Relaxed surfaces of Mo3Pd2N (P4132)

Miller indices refer to the conventional cell with roughly a = 6.8 Å. A slab's termination, or an adsorbate's site, needn't be the most stable one. Unless it was free, the lattice is the bulk crystal's, which may come from another functional.

A (111) slab (36 Mo, 12 N and 24 Pd atoms), relaxed in r2SCAN with the first 24 atoms held:
72
Lattice="9.6497 0 0 4.8249 8.3569 0 0 0 25.8873" pbc="T T F"
Pd 9.65 5.571 11.229
N 4.825 2.786 11.448
Mo 10.392 2.786 11.448
Mo 6.866 6.321 11.448
Mo 11.691 7.607 11.448
Pd 0 0 11.666
Pd 2.412 0.723 12.177
Pd 7.817 1.728 12.177
Pd 4.245 5.906 12.177
Mo 5.196 1.179 12.811
Mo 3.247 3.268 12.811
Mo 6.031 3.911 12.811
N 10.856 3.482 13.417
Mo 8.815 4.125 13.417
N 7.237 5.571 13.417
Mo 11.32 5.571 13.417
Mo 8.815 7.018 13.417
N 10.856 7.661 13.417
Mo 10.021 1.607 14.023
Mo 6.031 7.232 14.023
Mo 12.897 7.875 14.023
Pd 2.993 1.058 14.658
Pd 7.237 2.063 14.658
Pd 4.245 5.236 14.658
Pd 0 0 7.279
Mo 6.801 0.755 7.77
Mo 2.078 2.09 7.77
Pd 4.825 2.786 7.801
Mo 5.596 5.513 7.77
N 9.65 5.571 7.966
Pd 4.105 0.257 8.074
Pd 7.374 3.427 8.074
Pd 2.995 4.673 8.074
Mo 10.099 3.904 8.879
Mo 7.982 6.016 8.879
Mo 10.869 6.794 8.879
Mo 1.663 0.011 9.466
Mo 8.809 1.435 9.466
Mo 4.003 6.911 9.466
N 10.809 2.022 9.55
N 5.997 6.342 9.55
N 12.143 8.35 9.55
Mo 6.091 1.658 10.057
Mo 3.216 2.253 10.057
Mo 5.168 4.445 10.057
Pd 7.806 3.831 10.635
Pd 12.079 4.845 10.635
Pd 9.064 8.039 10.635
Pd 4.825 2.786 15.099
N 0 0 15.375
Mo 11.674 3.544 15.461
Mo 6.882 4.831 15.461
Mo 10.393 8.338 15.461
Pd 9.65 5.571 15.6
Pd 9.064 3.092 16.152
Pd 12.09 6.304 16.152
Pd 7.795 7.318 16.152
Mo 8.116 0.458 16.757
Mo 1.163 1.099 16.757
Mo 5.195 6.8 16.757
Mo 4.087 1.349 17.26
Mo 6.438 2.865 17.26
Mo 3.95 4.143 17.26
N 6.081 0.749 17.425
N 2.433 2.716 17.425
N 5.961 4.892 17.425
Mo 10.825 4.424 17.781
Mo 8.068 5.128 17.781
Mo 10.056 7.163 17.781
Pd 8.915 2.466 18.661
Pd 12.706 6.487 18.661
Pd 7.328 7.76 18.661

A (111) slab (36 Mo, 12 N and 24 Pd atoms), relaxed in r2SCAN with the first 29 atoms held:
72
Lattice="9.6497 0 0 4.8249 8.3569 0 0 0 26.1804" pbc="T T F"
Pd 0 0 11.011
Mo 6.866 0.75 11.229
Mo 2.041 2.036 11.229
Mo 5.567 5.571 11.229
N 9.65 5.571 11.229
Pd 4.825 2.786 11.448
Pd 4.245 0.335 11.959
Pd 7.237 3.509 11.959
Pd 2.993 4.513 11.959
Mo 10.021 3.964 12.593
Mo 8.072 6.053 12.593
Mo 10.856 6.696 12.593
Mo 1.67 0 13.199
N 7.237 0 13.199
Mo 8.815 1.446 13.199
N 1.206 2.089 13.199
N 6.031 6.268 13.199
Mo 3.99 6.911 13.199
Mo 6.031 1.661 13.805
Mo 3.247 2.304 13.805
Mo 5.196 4.393 13.805
Pd 7.817 3.844 14.44
Pd 12.062 4.848 14.44
Pd 9.07 8.022 14.44
Pd 9.65 5.571 14.951
N 4.825 2.786 15.169
Mo 10.392 2.786 15.169
Mo 6.866 6.321 15.169
Mo 11.691 7.607 15.169
Mo 11.516 3.543 7.585
Mo 6.96 4.969 7.585
Pd 9.65 5.571 7.612
Mo 10.473 8.202 7.585
N 0 0 7.755
Pd 8.881 3.041 7.86
Pd 12.225 6.171 7.86
Pd 7.842 7.502 7.86
Mo 7.971 0.427 8.655
Mo 1.209 1.24 8.655
Mo 5.294 6.69 8.655
N 5.989 0.782 9.327
Mo 4.002 1.356 9.252
N 2.507 2.779 9.327
Mo 6.475 2.788 9.252
Mo 3.998 4.213 9.252
N 5.978 4.796 9.327
Mo 10.917 4.437 9.87
Mo 8.034 5.041 9.87
Mo 9.998 7.235 9.87
Pd 9.06 2.461 10.417
Pd 12.638 6.616 10.417
Pd 7.251 7.637 10.417
Pd 0 0 15.345
Pd 2.443 0.729 15.927
Pd 7.797 1.751 15.927
Pd 4.234 5.877 15.927
Mo 5.206 1.113 16.529
Mo 3.185 3.292 16.529
Mo 6.083 3.953 16.529
Mo 8.929 4.137 17.054
Mo 11.252 5.664 17.054
Mo 8.769 6.913 17.054
N 10.891 3.539 17.179
N 7.269 5.512 17.179
N 10.789 7.663 17.179
Mo 10.082 1.457 17.59
Mo 5.87 7.254 17.59
Mo 12.997 8.003 17.59
Pd 3.023 0.792 18.454
Pd 7.453 2.222 18.454
Pd 3.999 5.343 18.454
Pd 4.825 2.786 18.63

A (110) slab (36 Mo, 12 N and 24 Pd atoms), relaxed in r2SCAN with the first 29 atoms held:
72
Lattice="6.8234 0 0 0 9.6497 0 0 0 28.4745" pbc="T T F"
Pd 4.707 0 11.535
Pd 3.822 7.237 11.535
Pd 3.001 1.832 12.115
Pd 5.528 5.405 12.115
N 0.853 8.444 12.115
Mo 0.328 0.835 12.486
Mo 1.378 6.402 12.486
Mo 0.853 3.619 12.857
N 5.97 2.412 13.321
N 2.559 4.825 13.321
Mo 5.97 7.98 13.321
Mo 2.559 8.907 13.321
Mo 4.265 3.619 13.785
Mo 4.79 0.835 14.156
Mo 3.74 6.402 14.156
Pd 2.116 1.832 14.527
Pd 6.413 5.405 14.527
N 4.265 8.444 14.527
Pd 0.41 0 15.107
Pd 1.296 7.237 15.107
Mo 6.495 2.784 15.362
Mo 2.034 4.454 15.362
Mo 5.446 7.608 16.105
Mo 3.084 9.279 16.105
Pd 3.822 2.412 16.36
Pd 4.707 4.825 16.36
Pd 5.528 0.58 16.94
N 0.853 3.619 16.94
Pd 3.001 6.657 16.94
Pd 5.511 0.906 7.148
Pd 3.018 6.331 7.148
N 0.853 3.619 7.404
Mo 1.379 1.72 7.859
Mo 0.327 5.518 7.859
Mo 0.853 8.444 8.225
N 5.946 7.259 8.436
N 2.583 9.628 8.436
Mo 5.967 3.209 8.595
Mo 2.562 4.028 8.595
Mo 4.265 8.444 8.901
Mo 3.641 1.575 9.297
Mo 4.888 5.663 9.297
Pd 6.323 0.603 9.584
Pd 2.206 6.634 9.584
N 4.265 3.619 9.745
Pd 1.224 2.376 10.361
Pd 0.482 4.861 10.361
Mo 6.518 7.635 10.511
Mo 2.011 9.252 10.511
Mo 5.422 2.78 11.301
Mo 3.107 4.457 11.301
Mo 1.37 1.584 17.32
Mo 0.336 5.653 17.32
Mo 0.853 8.444 17.652
N 2.552 0.005 18.101
N 5.977 7.232 18.101
Mo 6.031 3.178 18.183
Mo 2.498 4.059 18.183
Mo 4.265 8.444 18.638
Mo 3.769 1.592 18.929
Mo 4.76 5.645 18.929
N 4.265 3.619 19.214
Pd 6.425 0.615 19.462
Pd 2.104 6.622 19.462
Mo 6.5 7.626 19.985
Mo 2.03 9.261 19.985
Pd 1.419 2.399 20.106
Pd 0.287 4.839 20.106
Mo 5.381 2.785 20.643
Mo 3.149 4.452 20.643
Pd 4.409 0.136 21.111
Pd 4.12 7.101 21.111

A (221) slab (60 Mo, 20 N and 40 Pd atoms), relaxed in r2SCAN with the first 38 atoms held:
120
Lattice="9.6497 0 0 4.8249 14.4746 0 0 0 25.9523" pbc="T T F"
Pd 4.825 0.611 10.871
Mo 2.041 1.392 10.877
Mo 8.815 7.856 11.095
Mo 5.196 4.856 11.314
N 10.856 7.237 11.27
Pd 9.07 1.191 11.691
N 4.825 12.464 11.839
Mo 10.392 12.464 11.839
Pd 4.245 9.263 11.987
N 6.031 3.217 12.408
Mo 10.021 5.598 12.364
Mo 3.99 2.598 12.583
Mo 6.866 9.062 12.801
Pd 9.65 9.843 12.807
Pd 7.817 11.645 12.829
Mo 6.031 13.918 12.845
Mo 8.072 3.588 12.932
Pd 7.237 6.209 12.85
N 2.412 1.206 12.976
Mo 6.495 1.206 12.976
Mo 12.897 13.299 13.02
Mo 1.206 2.969 13.107
Pd 2.993 5.242 13.124
Pd 4.825 7.044 13.145
Pd 12.062 10.678 13.102
Mo 11.691 7.825 13.151
Mo 8.815 14.289 13.37
N 10.856 13.67 13.545
Mo 5.196 11.289 13.588
Pd 9.07 7.624 13.966
Mo 5.567 4.423 14.113
N 9.65 4.423 14.113
Pd 9.07 1.222 14.261
Mo 10.021 12.031 14.638
N 6.031 9.65 14.682
Mo 3.99 9.031 14.857
Mo 2.041 1.021 15.076
Pd 4.825 1.802 15.081
Pd 9.392 11.004 7.398
Mo 5.569 14.042 7.649
N 10.875 4.758 7.908
Mo 5.085 6.978 8.039
Pd 12.561 13.406 8.078
Mo 8.956 4.219 8.215
Pd 12.072 7.834 8.216
N 7.259 2.862 8.318
Pd 4.809 11.539 8.317
Pd 7.674 6.826 8.352
Pd 7.333 12.272 8.396
Mo 6.027 1.086 8.467
Mo 3.118 5.22 8.494
Mo 11.791 10.744 8.492
Mo 3.28 0.399 8.604
Mo 1.547 2.805 8.57
Pd 9.597 8.634 8.572
Mo 6.061 4.52 8.657
Mo 8.774 1.556 8.843
Mo 6.944 9.589 8.77
N 1.166 0.844 9.053
Mo 9.993 12.985 9.085
Pd 4.302 9.204 9.312
Pd 4.159 2.813 9.361
Mo 10.408 6.1 9.504
N 4.807 5.976 9.667
Mo 5.141 13.677 10.086
N 10.831 11.249 10.168
Mo 8.821 10.624 10.299
Mo 6.791 2.62 10.475
Pd 7.821 5.298 10.494
Mo 6.065 7.492 10.537
Pd 12.068 14.218 10.523
Pd 9.62 3.459 10.633
Mo 3.202 6.833 10.746
N 7.256 9.215 10.723
Mo 11.318 9.244 10.657
Mo 12.877 11.581 10.68
Pd 2.46 4.17 10.839
Mo 6.066 10.991 10.812
Pd 7.79 13.25 10.799
Pd 2.991 3.618 15.095
Mo 10.876 5.885 15.123
Pd 7.309 12.735 15.113
N 12.071 7.665 15.224
Mo 8.02 10.058 15.218
Mo 8.077 5.297 15.289
Mo 6.484 7.649 15.285
Pd 4.804 13.417 15.286
Pd 7.251 2.654 15.409
Mo 10.897 9.417 15.412
Pd 12.647 11.589 15.456
Mo 11.663 14.242 15.452
Mo 3.989 6.268 15.659
N 6.015 5.649 15.772
Mo 10.047 3.232 15.909
N 9.62 10.926 16.295
Mo 5.581 10.815 16.422
Pd 9.107 7.739 16.623
Pd 8.976 14.123 16.606
Mo 5.279 3.96 16.85
Mo 8.831 0.872 17.013
N 1.129 1.645 17.036
Mo 11.741 7.431 17.182
Mo 3.134 2.157 17.287
Mo 10.869 12.383 17.278
Mo 6.354 14.114 17.321
Pd 2.476 4.729 17.38
Pd 4.78 8.277 17.376
Mo 6.094 1.258 17.536
Mo 6.955 6.232 17.452
Mo 7.924 11.714 17.466
Pd 9.622 5.418 17.593
Pd 12.526 10.107 17.619
N 12.133 14.034 17.614
Mo 13.807 12.704 17.737
Pd 7.817 3.517 17.779
Pd 7.249 9.097 17.758
Mo 9.93 9.918 17.906
N 6.057 12.144 18.053
N 4.753 2.451 18.233
Pd 4.528 5.912 18.536

A (210) slab (48 Mo, 16 N and 32 Pd atoms), relaxed in r2SCAN:
96
Lattice="6.8234 0 0 0 15.2576 0 0 0 26.6099" pbc="T T F"
Pd 4.664 3.938 7.5
N 2.63 14.355 7.454
Mo 1.507 0.774 7.554
N 0.803 2.686 7.679
Pd 0.59 8.614 7.73
Pd 2.004 10.889 7.703
Mo 3.995 13.087 7.837
Mo 5.533 6.548 8.283
Pd 2.896 5.768 8.402
Pd 6.282 14.349 8.486
Mo 0.339 4.377 8.648
Mo 5.978 1.867 8.702
Mo 3.004 8.428 8.808
Mo 2.562 2.651 8.925
Mo 3.68 0.137 8.977
Mo 6.558 11.407 9.004
Mo 1.92 13.215 9.271
Pd 5.51 8.943 9.501
Pd 3.873 10.959 9.534
Mo 0.813 6.95 9.793
N 4.267 1.933 9.943
N 5.985 5.65 9.994
Pd 1.125 0.473 10.088
Mo 4.835 3.913 10.221
Mo 1.393 9.818 10.331
Pd 4.839 13.211 10.39
N 0.918 11.897 10.595
Pd 2.18 4.793 10.743
Mo 4.261 6.709 10.67
N 2.54 7.984 10.69
Pd 0.472 2.863 10.875
Mo 5.453 0.634 11.155
Pd 3.001 14.673 11.533
Mo 3.105 2.211 11.649
Mo 5.995 11.045 11.552
Mo 0.361 13.641 11.692
Pd 6.377 8.217 11.9
Mo 3.751 9.232 11.922
Mo 2.614 11.875 11.888
Mo 6.54 5.428 12.004
Mo 2.028 7.014 12.454
Pd 3.82 4.78 12.743
Pd 5.541 2.857 12.766
Mo 0.844 0.903 12.911
N 4.306 11.055 12.863
N 5.974 14.864 12.935
Pd 1.304 9.716 13.079
Mo 4.793 13.098 13.165
Mo 1.381 3.685 13.445
Pd 4.716 7.068 13.531
Mo 4.255 0.623 13.699
N 2.562 1.92 13.674
N 0.894 5.728 13.747
Pd 2.13 13.926 13.844
Pd 0.408 12.004 13.867
Mo 5.44 9.769 14.156
Mo 3.128 11.355 14.606
Mo 6.025 4.908 14.722
Mo 0.339 7.551 14.688
Pd 2.966 8.566 14.71
Mo 3.772 3.142 14.918
Mo 6.517 14.572 14.961
Pd 6.413 2.111 15.077
Mo 2.584 5.739 15.058
Mo 2.041 0.891 15.455
Pd 3.884 13.921 15.734
N 5.952 8.799 15.92
Mo 0.849 10.075 15.94
Pd 5.592 11.991 15.867
N 4.33 4.887 16.015
Pd 1.427 3.573 16.22
Mo 4.805 6.965 16.279
Mo 1.423 12.87 16.389
Pd 4.536 1.053 16.522
N 2.574 11.133 16.616
N 0.855 14.851 16.667
Mo 4.225 9.833 16.817
Pd 0.461 5.824 17.076
Pd 2.098 7.84 17.108
Mo 5.332 3.568 17.339
Mo 0.268 1.389 17.633
Mo 3.146 5.376 17.606
Mo 5.974 14.132 17.685
Mo 6.416 8.355 17.802
Mo 2.566 14.916 17.907
Mo 3.751 12.406 17.962
Pd 2.87 2.434 18.124
Pd 6.307 11.016 18.208
Mo 2.122 10.236 18.327
Mo 0.583 3.696 18.773
Pd 5.415 5.894 18.906
Pd 4.001 8.17 18.88
N 4.215 14.097 18.931
Mo 4.918 0.752 19.055
Pd 1.252 12.845 19.11
N 6.042 2.428 19.156

A (211) slab (48 Mo, 16 N and 32 Pd atoms), relaxed in r2SCAN:
96
Lattice="9.6497 0 0 0 11.8185 0 0 0 25.6156" pbc="T T F"
Pd 8.8 0.923 7.256
Mo 7.769 10.243 7.577
Mo 6.952 2.908 7.774
N 5.861 10.359 7.803
Mo 1.304 11.093 7.784
Pd 9.628 3.482 7.97
Pd 7.868 7.654 8.212
Mo 5.207 8.195 8.201
Pd 2.471 8.625 8.338
Mo 4.032 10.936 8.35
N 2.496 0.577 8.541
Pd 2.47 4.24 8.496
Mo 6.443 0.476 8.682
N 4.878 6.309 8.693
Pd 7.834 5.15 8.844
Mo 0.671 6.395 8.813
Mo 4 1.769 9.214
Pd 0.065 9.154 9.225
N 5.934 2.459 9.417
Mo 5.218 4.489 9.356
Pd 9.064 11.655 9.601
Mo 1.252 1.875 9.711
Mo 6.762 9.63 9.76
Mo 8.034 2.416 9.964
Mo 3.25 6.43 10.029
Mo 2.018 10.989 10.194
Mo 6.035 6.997 10.351
Pd 4.088 9.106 10.366
Mo 0.391 4.469 10.605
N 1.26 6.412 10.738
Pd 4.834 11.536 10.822
Mo 8.876 7.045 10.88
Pd 3.035 3.729 10.973
Pd 7.257 4.676 11.342
Pd 7.267 0.231 11.403
N 0.047 2.462 11.378
N 7.278 8.394 11.41
Mo 5.577 2.447 11.475
Mo 1.675 8.357 11.462
Pd 2.993 1.258 11.757
Mo 8.872 9.748 11.864
Mo 0.383 0.478 12.113
Pd 4.843 5.147 12.142
N 1.255 10.347 12.101
Pd 4.248 7.628 12.492
Mo 2.073 5.772 12.556
Mo 6.068 9.703 12.624
Mo 8.12 2.471 12.786
Mo 3.295 10.332 12.83
Mo 1.243 3.101 12.992
Pd 9.073 5.175 13.123
Mo 6.898 7.031 13.06
Mo 5.208 0.507 13.503
N 6.08 2.456 13.515
Pd 0.018 7.657 13.473
Mo 4.047 3.056 13.751
Pd 7.818 11.546 13.859
Mo 0.752 10.357 14.141
Pd 2.443 0.753 14.213
N 2.453 4.409 14.206
Mo 6.5 4.447 14.154
N 4.872 10.341 14.237
Pd 2.432 8.127 14.273
Pd 7.86 9.074 14.643
Mo 4.051 5.758 14.736
Pd 0.009 1.268 14.793
N 6.085 6.391 14.878
Mo 5.216 8.334 15.011
Pd 8.913 3.698 15.249
Mo 1.21 5.806 15.265
Mo 6.843 1.814 15.421
Mo 8.075 6.374 15.586
Mo 3.209 10.388 15.651
Mo 1.937 3.173 15.856
Mo 6.077 10.929 15.905
Pd 4.239 1.149 16.015
N 1.109 10.345 16.198
Mo 0.393 8.314 16.259
Pd 4.89 3.649 16.39
Mo 8.825 11.034 16.402
Mo 5.496 6.409 16.803
Pd 3.009 7.653 16.772
Mo 1.619 0.509 16.934
N 0.053 6.494 16.923
N 7.321 0.408 17.075
Pd 7.295 8.564 17.12
Mo 8.857 1.868 17.266
Pd 7.296 4.178 17.278
Mo 0.382 4.608 17.415
Pd 3.043 5.149 17.404
Pd 4.803 9.322 17.646
Mo 6.128 1.711 17.831
N 1.036 2.444 17.813
Mo 2.127 9.895 17.841
Mo 2.944 2.561 18.039
Pd 3.975 0.062 18.36

A (100) slab (24 Mo, 8 N and 16 Pd atoms), relaxed in r2SCAN:
48
Lattice="6.8234 0 0 0 6.8234 0 0 0 27.5708" pbc="T T F"
Pd 1.135 5.629 7.29
Mo 3.479 4.105 7.56
N 2.498 2.478 7.824
Mo 5.585 6.583 8.029
Pd 6.237 3.735 8.07
Mo 0.866 1.382 8.444
Pd 2.992 6.383 8.949
Mo 4.207 2.024 8.963
Mo 2.049 3.678 9.545
N 5.944 0.917 9.604
Pd 4.748 4.75 9.941
Mo 0.313 6.026 10.001
Mo 6.529 2.611 10.695
Pd 2.153 1.235 10.778
N 0.854 4.318 11.222
Mo 4.765 0.316 11.296
Pd 3.842 2.994 11.617
Mo 2.615 5.464 11.783
Mo 5.999 4.782 12.406
Pd 0.414 0.435 12.486
Mo 1.353 3.124 12.894
N 4.29 5.958 12.974
Pd 5.517 2.131 13.378
Mo 3.096 0.821 13.459
Mo 3.727 4.232 14.112
Pd 1.306 5.543 14.192
N 2.533 2.547 14.597
Mo 5.471 6.535 14.677
Pd 6.41 3.847 15.085
Mo 0.824 1.37 15.165
Mo 4.209 2.052 15.788
Pd 2.982 6.406 15.954
N 5.969 0.906 16.349
Mo 2.058 3.728 16.275
Pd 4.671 4.647 16.793
Mo 0.295 6.023 16.876
Pd 2.075 1.338 17.63
Mo 6.511 2.614 17.57
Mo 4.774 0.267 18.026
N 0.88 4.328 17.967
Pd 3.832 2.971 18.622
Mo 2.616 5.435 18.607
Mo 5.957 4.793 19.127
Pd 0.586 0.323 19.501
Mo 1.238 3.171 19.542
N 4.325 5.89 19.747
Mo 3.345 0.694 20.011
Pd 5.688 2.217 20.281

A (321) slab (72 Mo, 24 N and 48 Pd atoms), relaxed in r2SCAN with the first 56 atoms held:
144
Lattice="11.8185 0 0 3.9395 14.7402 0 0 0 25.3815" pbc="T T F"
Mo 14.281 9.456 10.727
Mo 4.432 12.391 10.692
Mo 13.675 13.627 10.657
Mo 2.462 2.166 10.797
Mo 9.735 10.671 10.797
N 6.402 6.58 10.937
Pd 3.703 4.758 10.955
Mo 4.432 7.411 11.043
Mo 7.008 11.399 11.428
Mo 8.371 5.993 11.533
Mo 7.008 8.544 11.533
Pd 5.161 2.759 11.647
Pd 13.04 4.631 11.612
Mo 6.402 14.173 11.744
Mo 9.735 1.498 11.814
N 2.462 7.633 11.849
Pd 9.101 13.141 11.832
Mo 7.008 0.587 12.13
Pd 7.642 3.265 12.086
Pd 11.582 12.508 12.051
N 10.341 6.317 12.305
Pd 4.65 10.002 12.305
N 8.371 10.002 12.305
Pd 12.093 10.002 12.305
Mo 12.311 7.127 12.515
Mo 9.735 8.362 12.48
Mo 10.341 4.191 12.551
Mo 5.796 5.406 12.621
Mo 14.281 11.642 12.621
N 2.462 1.316 12.761
Pd 15.521 14.234 12.778
Mo 12.311 2.146 12.866
Mo 3.068 6.135 13.252
Mo 4.432 0.729 13.357
Mo 3.068 3.28 13.357
Pd 13.04 14.107 13.436
Pd 5.161 12.235 13.471
Mo 2.462 8.909 13.567
Mo 9.735 10.974 13.638
N 10.341 2.369 13.673
Pd 5.161 7.876 13.655
Pd 7.642 7.244 13.875
Pd 7.642 12.741 13.909
Mo 7.008 10.063 13.953
N 6.402 1.053 14.129
N 4.432 4.738 14.129
Pd 8.153 4.738 14.129
Pd 12.529 4.738 14.129
Mo 8.371 1.863 14.339
Mo 5.796 3.098 14.304
Mo 1.856 0.142 14.444
Mo 10.341 6.378 14.444
Mo 10.341 13.667 14.374
Pd 11.582 8.969 14.602
N 14.281 10.792 14.585
Mo 12.311 11.622 14.69
Pd 7.67 0.479 7.321
N 10.344 2.457 7.379
Mo 8.336 3.07 7.719
Pd 5.117 0.207 7.898
Pd 12.875 9.242 8.014
Pd 13.144 13.159 7.998
Mo 12.175 1.905 8.054
Mo 10.942 4.291 8.104
Mo 11.15 7.055 8.07
Pd 3.895 13.751 8.242
N 6.31 3.321 8.287
Pd 8.607 5.804 8.411
Mo 10.307 10.158 8.394
Mo 5.97 12.138 8.402
Pd 3.579 8.305 8.49
N 2.5 2.118 8.572
Pd 4.19 5.721 8.589
N 12.432 5.712 8.613
Mo 2.99 11.067 8.695
Mo 4.488 2.813 8.892
Mo 1.781 4.028 8.945
Mo 2.485 0.048 8.952
Mo 9.7 1.231 8.981
Pd 7.69 10.085 8.969
N 10.315 11.97 9.094
Mo 6.386 7.487 9.185
Mo 8.356 12.7 9.285
Mo 7.06 1.915 9.663
Pd 9.138 8.035 9.687
Pd 5.215 9.914 9.706
Mo 12.267 11.297 9.73
Mo 10.994 13.825 9.721
Mo 6.396 4.708 9.862
Pd 9.103 3.814 10.038
Mo 1.89 6.765 9.984
N 6.405 12.964 10.108
Pd 11.647 8.557 10.223
Mo 10.97 5.902 10.28
Pd 0.234 0.454 10.413
Pd 4.706 0.535 10.444
Pd 11.544 2.979 10.357
N 8.392 0.503 10.509
N 14.284 11.618 10.532
Mo 10.946 0.835 15.063
Pd 13.085 6.982 15.205
Mo 4.411 10.221 15.15
Mo 14.869 12.736 15.222
Pd 9.084 8.802 15.329
Mo 10.366 3.688 15.401
Mo 5.813 5.7 15.439
N 10.335 11.767 15.425
Pd 1.17 2.585 15.54
Pd 3.677 1.909 15.773
Pd 3.694 7.611 15.753
Mo 3.151 4.88 15.857
N 6.4 10.489 15.862
N 4.461 14.131 15.868
Pd 12.535 14.261 16.021
Mo 6.369 1.177 16.116
Mo 5.838 12.507 16.098
Mo 8.363 11.328 16.206
Pd 8.129 14.087 16.242
Mo 6.385 8.423 16.276
N 10.284 5.644 16.381
Mo 13.671 9.752 16.365
Pd 7.641 3.653 16.454
Mo 8.272 6.375 16.544
Mo 11.017 7.509 16.93
Mo 10.995 10.26 16.855
Mo 10.436 13.022 16.927
Mo 12.314 5.031 16.967
Mo 1.837 0.341 17.052
Pd 9.301 1.76 17.125
Pd 5.14 3.539 17.154
N 6.444 6.561 17.29
Pd 13.018 12.113 17.4
Mo 14.973 14.363 17.363
Pd 3.825 11.634 17.637
Mo 4.549 6.125 17.682
Mo 13.612 7.394 17.723
N 12.298 8.914 17.716
Mo 2.487 3.487 17.785
Mo 9.878 4.279 17.755
Mo 6.385 10.591 17.83
Pd 11.825 2.318 17.857
N 2.407 5.442 17.916
Pd 4.168 8.983 17.892
Pd 8.64 9.112 17.882

A (310) slab (60 Mo, 20 N and 40 Pd atoms), relaxed in r2SCAN:
120
Lattice="6.8234 0 0 0 21.5775 0 0 0 25.3687" pbc="T T F"
Pd 4.79 18.563 7.38
N 4.698 1.196 7.65
Pd 6.316 13.529 7.845
N 5.768 4.87 7.923
Pd 5.698 8.173 7.926
Mo 6.529 10.748 7.91
Mo 4.874 3.073 8.04
Mo 0.683 5.921 8.192
Pd 3.708 9.97 8.269
Mo 6.006 16.367 8.317
Pd 0.652 1.596 8.368
Pd 2.229 3.805 8.442
Mo 3.951 14.687 8.367
Mo 5.324 21.124 8.477
Mo 1.925 12.18 8.574
Pd 2.83 19.993 8.569
Mo 2.582 17.146 8.748
Mo 0.317 18.896 8.706
Mo 4.149 5.861 8.809
N 2.487 7.037 8.827
Mo 1.306 8.761 8.931
Mo 3.155 1.115 9.114
Pd 1.325 14.839 9.116
Pd 4.671 12.18 9.329
N 0.834 10.761 9.528
N 4.309 16.246 9.522
Mo 6.472 4.282 9.847
Mo 4.809 18.179 10.095
N 5.977 19.911 10.123
Mo 0.805 21.187 10.109
Pd 6.29 7.051 10.21
Pd 5.601 1.665 10.264
Mo 3.643 8.037 10.283
Mo 5.939 9.835 10.26
Pd 3.793 3.505 10.497
Mo 1.99 5.757 10.483
Mo 5.482 14.721 10.464
Pd 0.488 16.906 10.564
Mo 2.581 10.645 10.669
Mo 0.363 12.484 10.71
Pd 2.973 13.577 10.759
Pd 2.115 18.909 10.844
Mo 4.222 20.829 10.913
N 2.534 0.544 11.033
Mo 1.373 2.348 11.021
Mo 3.104 16.284 11.267
N 0.857 4.32 11.612
Pd 4.683 5.635 11.623
Pd 1.245 8.338 11.587
N 4.281 9.706 11.556
Mo 4.802 11.711 12.117
Mo 6.515 19.39 12.076
N 5.964 13.496 12.153
Mo 0.872 14.755 12.287
Pd 6.383 0.532 12.426
Pd 5.56 16.708 12.442
Mo 3.699 1.603 12.503
Mo 5.964 3.369 12.5
Pd 0.421 10.524 12.635
Mo 5.418 8.219 12.675
Pd 3.833 18.605 12.734
Mo 2.006 20.911 12.694
Mo 2.552 4.183 12.869
Mo 0.287 5.949 12.866
Pd 2.971 7.02 12.942
Pd 2.148 12.422 12.927
Mo 4.284 14.374 13.082
N 2.553 15.633 13.215
Mo 3.103 9.74 13.293
Mo 1.39 17.419 13.251
Pd 1.271 1.918 13.746
N 4.269 3.233 13.756
N 0.87 19.424 13.813
Pd 4.657 20.791 13.782
Mo 6.515 12.846 14.102
Mo 4.784 5.204 14.348
N 5.945 7.008 14.336
Mo 0.81 8.301 14.456
Pd 5.527 10.221 14.525
Pd 6.384 15.552 14.609
Mo 3.775 16.645 14.659
Mo 5.992 18.485 14.7
Pd 3.9 12.224 14.805
Mo 5.401 1.796 14.886
Pd 0.381 4.047 14.872
Mo 2.07 14.408 14.905
Pd 2.19 5.887 15.105
Mo 2.527 19.295 15.109
Mo 0.232 21.093 15.086
Pd 2.878 0.501 15.159
N 2.565 9.219 15.245
Mo 4.217 7.943 15.259
Mo 1.398 10.951 15.274
Mo 3.06 3.27 15.521
N 0.898 12.883 15.847
N 4.246 18.369 15.84
Pd 1.259 16.949 16.04
Mo 6.567 6.437 16.255
Pd 4.736 14.29 16.252
Mo 4.718 20.369 16.438
N 5.899 0.515 16.542
Mo 0.737 1.692 16.56
Mo 5.994 11.983 16.62
Mo 3.728 10.233 16.662
Pd 6.242 9.136 16.8
Mo 5.337 16.95 16.795
Pd 5.64 3.747 16.926
Mo 1.912 8.005 16.892
Pd 4.064 5.956 17.001
Mo 0.54 14.443 17.002
Mo 2.595 12.762 17.052
Pd 0.297 19.159 17.1
Mo 4.095 1.632 17.177
Mo 1.463 4.479 17.328
N 2.356 2.682 17.446
Pd 2.286 20.957 17.442
Pd 2.904 15.601 17.524
Mo 3.117 18.382 17.458
N 1.287 6.356 17.719
Pd 1.378 10.567 17.989
